Relaxed structures: I4/mmm In(110) on I4/mmm NbGa3(001)

5 cells of In(110) on 4 of NbGa3(001), with [1-13] along [100]; the film is strained by +2.2% and +1.3% in the plane and −2.9% along its normal. The learned potential PET-MAD placed the film on the substrate, for up to three pairs of terminations. DFT then relaxed up to 6 Å on each side of the interface, with the rest of the substrate held and the rest of the film rigid, and the same atoms of each slab alone.

The interface (Ga36In25Nb12), relaxed in r2SCAN+rVV10:
73
Lattice="7.5579 0 0 0 7.5579 0 0 0 35.84" pbc="T T F"
Ga 1.885 0.005 6.638
Ga 5.664 0.005 6.638
Ga 1.885 3.784 6.638
Ga 5.664 3.784 6.638
Ga 0.001 1.897 6.651
Ga 3.78 1.897 6.651
Ga 0.001 5.676 6.651
Ga 3.78 5.676 6.651
Ga 1.895 1.889 8.81
Ga 5.674 1.889 8.81
Ga 1.895 5.668 8.81
Ga 5.674 5.668 8.81
Nb 0.003 3.777 8.972
Nb 3.782 3.777 8.972
Nb 0.003 7.556 8.972
Nb 3.782 7.556 8.972
Ga 1.891 0.002 11.071
Ga 5.67 0.002 11.071
Ga 0.003 1.89 11.071
Ga 3.782 1.89 11.071
Ga 1.891 3.781 11.071
Ga 5.67 3.781 11.071
Ga 0.003 5.669 11.071
Ga 3.782 5.669 11.071
Ga 0.005 0 13.291
Ga 3.784 0 13.258
Nb 1.885 1.898 13.271
Nb 5.682 1.898 13.27
Ga 0.005 3.779 13.325
Ga 3.784 3.779 13.291
Nb 1.886 5.66 13.27
Nb 5.682 5.66 13.269
Ga 1.887 0.002 15.448
Ga 3.788 1.9 15.449
Ga 3.784 5.659 15.447
Ga 5.685 7.556 15.448
Ga 0.005 1.894 15.537
Ga 1.893 3.78 15.536
Ga 5.679 3.781 15.538
Ga 0.007 5.665 15.537
Nb 3.789 -0.001 17.437
Nb 0.006 0 17.573
Nb 3.787 3.783 17.573
Nb 0.009 3.78 17.814
Ga 1.948 1.836 17.889
Ga 5.621 1.84 17.903
Ga 1.953 5.723 17.904
Ga 5.624 5.725 17.911
In 7.556 1.536 20.099
In 2.249 3.761 20.097
In 5.322 3.795 20.1
In 0.03 6.02 20.096
In 3.783 0.039 20.221
In 2.113 1.52 22.418
In 5.321 1.688 22.408
In 2.308 5.888 22.4
In 5.474 6.066 22.39
In 0.034 3.813 22.884
In 3.832 0.057 25.12
In 6.855 1.569 25.12
In 2.32 3.08 25.12
In 5.343 4.592 25.12
In 0.809 6.103 25.12
In 1.565 0.806 27.388
In 4.588 2.317 27.388
In 0.054 3.829 27.388
In 3.077 5.34 27.388
In 6.1 6.852 27.388
In 3.833 0.055 29.678
In 6.856 1.567 29.678
In 2.321 3.078 29.678
In 5.344 4.59 29.678
In 0.809 6.101 29.678

The strained slab of I4/mmm In(110) alone (In25), relaxed in r2SCAN+rVV10:
25
Lattice="7.5579 0 0 0 7.5579 0 0 0 22.4" pbc="T T F"
In 3.839 0.054 6.449
In 0.814 6.084 6.447
In 6.859 1.549 6.461
In 2.324 3.057 6.452
In 5.36 4.581 6.454
In 1.571 0.788 8.847
In 4.591 2.314 8.847
In 0.064 3.817 8.847
In 3.084 5.332 8.827
In 6.103 6.841 8.848
In 3.829 0.041 11.202
In 6.852 1.552 11.202
In 2.317 3.064 11.202
In 5.341 4.575 11.202
In 0.806 6.087 11.202
In 1.562 0.789 13.47
In 4.586 2.301 13.47
In 0.051 3.812 13.47
In 3.074 5.324 13.47
In 6.097 6.836 13.47
In 3.83 0.039 15.76
In 6.853 1.55 15.76
In 2.318 3.062 15.76
In 5.341 4.574 15.76
In 0.807 6.085 15.76

The interface (Ga36In25Nb12), relaxed in r2SCAN+rVV10:
73
Lattice="7.5579 0 0 0 7.5579 0 0 0 35.84" pbc="T T F"
Ga 0.009 3.773 6.579
Ga 3.788 3.773 6.579
Ga 0.009 7.551 6.579
Ga 3.788 7.551 6.579
Nb 1.894 1.888 7.053
Nb 5.673 1.888 7.053
Nb 1.894 5.667 7.053
Nb 5.673 5.667 7.053
Ga 1.894 -0.001 9.088
Ga 5.673 -0.001 9.088
Ga 0.004 1.89 9.088
Ga 3.783 1.89 9.088
Ga 1.894 3.778 9.088
Ga 5.673 3.778 9.088
Ga 0.004 5.669 9.088
Ga 3.783 5.669 9.088
Ga 1.893 1.888 11.203
Ga 5.672 1.888 11.203
Ga 1.893 5.667 11.203
Ga 5.672 5.667 11.203
Nb 0.002 -0.001 11.342
Nb 3.781 -0.001 11.342
Nb 0.002 3.778 11.342
Nb 3.781 3.778 11.342
Ga 1.9 0.002 13.442
Ga 0.002 1.886 13.44
Ga 3.782 1.877 13.443
Ga 1.891 3.771 13.438
Ga 5.67 3.776 13.448
Ga 0.007 5.667 13.445
Ga 3.777 5.674 13.446
Ga 5.664 7.555 13.448
Ga -0.001 3.776 15.596
Ga 3.783 3.77 15.58
Ga 0.001 7.556 15.589
Nb 1.886 1.878 15.691
Nb 1.897 5.654 15.71
Ga 3.781 7.546 15.664
Nb 5.665 1.888 15.754
Nb 5.679 5.671 15.773
Ga 0.038 1.923 17.832
Ga 3.742 1.883 17.823
Ga 1.868 3.782 17.822
Ga 3.768 5.612 17.826
Ga 0.02 5.669 17.836
Ga 1.869 7.546 17.792
Ga 5.689 0.015 17.859
Ga 5.674 3.762 17.853
In 3.764 7.38 19.998
In 2.428 2.759 20.343
In 6.921 1.063 20.368
In 0.821 5.592 20.431
In 5.531 4.033 20.523
In 1.658 0.289 22.526
In 4.641 1.79 22.545
In 3.25 4.905 22.508
In 6.178 6.403 22.516
In 0.208 3.315 22.624
In 6.967 1.077 24.886
In 2.432 2.589 24.886
In 5.455 4.1 24.886
In 0.921 5.612 24.886
In 3.944 7.123 24.886
In 1.677 0.314 27.154
In 4.7 1.826 27.154
In 0.166 3.337 27.154
In 3.189 4.849 27.154
In 6.212 6.36 27.154
In 6.968 1.075 29.444
In 2.433 2.587 29.444
In 5.456 4.099 29.444
In 0.921 5.61 29.444
In 3.945 7.122 29.444
